Relaxed crystal structures

CaY2Te4 (R-3m), relaxed in r2SCAN+rVV10:
{"group": "R-3m", "cell": {"a": 4.399, "c": 42.394}, "sites": [["Ca", "3a", 0, 0, 0], ["Y", "6c", 0, 0, 0.4241], ["Te", "6c", 0, 0, 0.1273], ["Te", "6c", 0, 0, 0.2894]]}

MgSc2Te4 (R-3m), relaxed in r2SCAN+rVV10:
{"group": "R-3m", "cell": {"a": 4.144, "c": 40.846}, "sites": [["Mg", "3a", 0, 0, 0], ["Sc", "6c", 0, 0, 0.4223], ["Te", "6c", 0, 0, 0.126], ["Te", "6c", 0, 0, 0.2913]]}

ThTe2 (P-3m1), relaxed in r2SCAN+rVV10:
{"group": "P-3m1", "cell": {"a": 4.507, "c": 6.825}, "sites": [["Th", "1a", 0, 0, 0], ["Te", "2d", "1/3", "2/3", 0.2574]]}

CaY2HfTe6 (C2/m), relaxed in r2SCAN+rVV10:
{"group": "C2/m", "cell": {"a": 7.436, "b": 12.789, "c": 14.4, "beta": 99.68}, "sites": [["Ca", "4g", 0, 0.3283, 0], ["Hf", "4i", 0.7543, 0, 0.2676], ["Y", "8j", 0.7556, 0.3324, 0.2631], ["Te", "4i", 0.3947, 0, 0.1354], ["Te", "8j", 0.8754, 0.1584, 0.1335], ["Te", "4i", 0.107, 0, 0.3768], ["Te", "8j", 0.6345, 0.1577, 0.3793]]}

CaSc2HfTe6 (C2/m), relaxed in r2SCAN+rVV10:
{"group": "C2/m", "cell": {"a": 7.174, "b": 12.396, "c": 14.337, "beta": 99.58}, "sites": [["Ca", "4g", 0, 0.3318, 0], ["Hf", "4i", 0.7544, 0, 0.2687], ["Sc", "8j", 0.7562, 0.3318, 0.2631], ["Te", "4i", 0.3817, 0, 0.1393], ["Te", "8j", 0.8809, 0.1623, 0.1388], ["Te", "4i", 0.1227, 0, 0.375], ["Te", "8j", 0.6277, 0.1651, 0.3775]]}

YCuTe2 (P-3m1), relaxed in r2SCAN+rVV10:
{"group": "P-3m1", "cell": {"a": 4.319, "c": 14.005}, "sites": [["Y", "2c", 0, 0, 0.2671], ["Cu", "2d", "1/3", "2/3", 0.9354], ["Te", "2d", "1/3", "2/3", 0.1236], ["Te", "2d", "1/3", "2/3", 0.6184]]}

PbY2Te4 (R-3m), relaxed in r2SCAN+rVV10:
{"group": "R-3m", "cell": {"a": 4.426, "c": 42.908}, "sites": [["Pb", "3a", 0, 0, 0], ["Y", "6c", 0, 0, 0.4253], ["Te", "6c", 0, 0, 0.1277], ["Te", "6c", 0, 0, 0.2874]]}

MgAl2Te4 (P-3m1), relaxed in r2SCAN:
{"group": "P-3m1", "cell": {"a": 4.241, "c": 14.351}, "sites": [["Mg", "1a", 0, 0, 0], ["Al", "2d", "1/3", "2/3", 0.2835], ["Te", "2d", "1/3", "2/3", 0.1078], ["Te", "2d", "1/3", "2/3", 0.6348]]}

AlGeTe (P-3m1), relaxed in r2SCAN+rVV10:
{"group": "P-3m1", "cell": {"a": 4.037, "c": 11.932}, "sites": [["Al", "2d", "1/3", "2/3", 0.2416], ["Ge", "2d", "1/3", "2/3", 0.0351], ["Te", "2d", "1/3", "2/3", 0.6513]]}

AlGeTe (P3m1), relaxed in r2SCAN+rVV10:
{"group": "P3m1", "cell": {"a": 4.166, "c": 10.969}, "sites": [["Te", "1a", 0, 0, 0], ["Al", "1b", "1/3", "2/3", 0.1184], ["Ge", "1b", "1/3", "2/3", 0.3389], ["Al", "1c", "2/3", "1/3", 0.3721], ["Te", "1c", "2/3", "1/3", 0.6341], ["Ge", "1b", "1/3", "2/3", 0.7651]]}
